Relaxed structures: F-43m InAs(110) on Pnma LaYO3(100)

2 cells of InAs(110) on 1 of LaYO3(100), with [001] along [001]; the film is strained by −1.4% and −3.6% in the plane and +2.3% along its normal. The learned potential PET-MAD placed the film on the substrate, for up to three pairs of terminations. DFT then relaxed up to 6 Å on each side of the interface, with the rest of the substrate held and the rest of the film rigid, and the same atoms of each slab alone.

The interface (22 As, 22 In, 12 La, 36 O and 12 Y atoms), relaxed in r2SCAN+rVV10:
104
Lattice="5.8676 0 0 0 8.4871 0 0 0 56" pbc="T T F"
O 5.118 0.135 7.534
O 5.119 4.106 7.536
O 2.282 2.12 8.001
La 5.817 6.365 8.184
Y 3.102 0.098 8.394
Y 3.101 4.144 8.396
La 0.062 2.122 8.488
O 3.574 6.364 8.605
O 1.266 4.877 9.558
O 1.265 7.856 9.554
O 4.008 0.545 10.267
O 4.009 3.692 10.266
O 0.772 2.121 10.945
La 2.799 6.365 11.03
Y 0.029 0.01 11.349
Y 0.031 4.232 11.35
O 5.147 6.366 11.65
La 3.021 2.121 11.71
O 1.808 4.83 12.553
O 1.808 7.901 12.553
O 4.741 0.587 13.234
O 4.741 3.657 13.234
O 2.17 2.122 14.048
La 0.093 6.365 14.11
Y 2.934 0 14.412
Y 2.934 4.244 14.412
La 5.774 2.122 14.714
O 3.697 6.365 14.776
O 1.126 4.83 15.59
O 1.126 7.901 15.59
O 4.06 0.587 16.271
O 4.06 3.657 16.271
O 0.764 2.122 17.086
La 2.841 6.365 17.147
Y 0 0 17.45
Y 0 4.244 17.45
La 3.027 2.122 17.752
O 5.104 6.365 17.813
O 1.808 4.83 18.628
O 1.808 7.901 18.628
O 4.741 0.587 19.309
O 4.741 3.657 19.309
O 2.21 2.122 20.238
Y 2.934 4.249 20.426
La 0.032 6.365 20.395
Y 2.934 8.482 20.426
La 5.748 2.122 20.809
O 3.581 6.365 20.762
O 1.193 4.742 21.727
O 1.194 7.987 21.728
O 4.158 0.547 22.289
O 4.158 3.696 22.289
O 0.604 2.122 23.118
La 2.919 6.366 23.12
O 5.231 6.365 23.071
La 2.841 2.122 23.439
Y 0.043 4.312 23.572
Y 0.043 8.418 23.572
O 2.091 4.445 24.465
O 2.091 8.287 24.465
As 4.593 2.123 26.012
As 4.754 6.367 26.091
In 3.078 4.34 26.347
In 3.078 8.393 26.347
In 5.859 2.123 28.32
As 1.507 4.248 28.424
In 5.846 6.367 28.444
As 1.507 8.485 28.424
In 2.948 0.025 30.614
As 4.487 2.123 30.575
In 2.948 4.22 30.614
As 4.426 6.366 30.633
As 1.519 0.001 32.808
In 0.013 2.123 32.808
As 1.519 4.245 32.808
In 0.013 6.366 32.808
In 2.947 0.001 35.01
As 4.453 2.123 35.01
In 2.947 4.244 35.01
As 4.453 6.367 35.01
As 1.519 0.001 37.211
In 0.013 2.123 37.212
As 1.519 4.245 37.211
In 0.013 6.366 37.212
In 2.947 0.001 39.413
As 4.453 2.123 39.413
In 2.947 4.244 39.413
As 4.453 6.367 39.413
As 1.519 0.001 41.614
In 0.013 2.123 41.615
As 1.519 4.245 41.614
In 0.013 6.366 41.615
In 2.972 0.005 43.778
As 4.486 2.127 43.839
In 2.972 4.248 43.778
As 4.486 6.37 43.839
As 1.514 0.01 45.972
As 1.514 4.253 45.972
In 0.001 2.131 46.102
In 0.001 6.374 46.102
In 3.395 0.009 47.749
In 3.395 4.253 47.749
As 4.694 2.131 48.489
As 4.694 6.374 48.489

The strained slab of F-43m InAs(110) alone (22 As and 22 In atoms), relaxed in r2SCAN+rVV10:
44
Lattice="5.8676 0 0 0 8.4871 0 0 0 35.84" pbc="T T F"
As 4.687 2.124 6.645
As 4.688 6.368 6.643
In 3.387 0.003 7.382
In 3.387 4.247 7.382
In 5.861 2.126 9.028
In 5.862 6.37 9.027
As 1.508 0.005 9.16
As 1.508 4.247 9.16
As 4.481 2.122 11.294
As 4.483 6.366 11.294
In 2.966 0 11.351
In 2.966 4.243 11.351
In 0.01 2.117 13.516
As 1.516 4.239 13.516
In 0.01 6.361 13.516
As 1.516 8.483 13.516
As 4.449 2.118 15.718
In 2.943 4.239 15.718
As 4.449 6.361 15.718
In 2.943 8.483 15.718
In 0.01 2.117 17.92
As 1.516 4.239 17.919
In 0.01 6.361 17.92
As 1.516 8.483 17.919
As 4.449 2.118 20.121
In 2.943 4.239 20.121
As 4.449 6.361 20.121
In 2.943 8.483 20.121
In 0.01 2.117 22.323
As 1.516 4.239 22.323
In 0.01 6.361 22.323
As 1.516 8.483 22.323
In 2.968 0 24.486
As 4.482 2.122 24.547
In 2.968 4.243 24.486
As 4.482 6.365 24.547
As 1.51 0.004 26.68
As 1.51 4.248 26.68
In 5.865 2.126 26.81
In 5.865 6.369 26.81
In 3.392 0.004 28.457
In 3.392 4.247 28.457
As 4.69 2.125 29.197
As 4.69 6.369 29.197
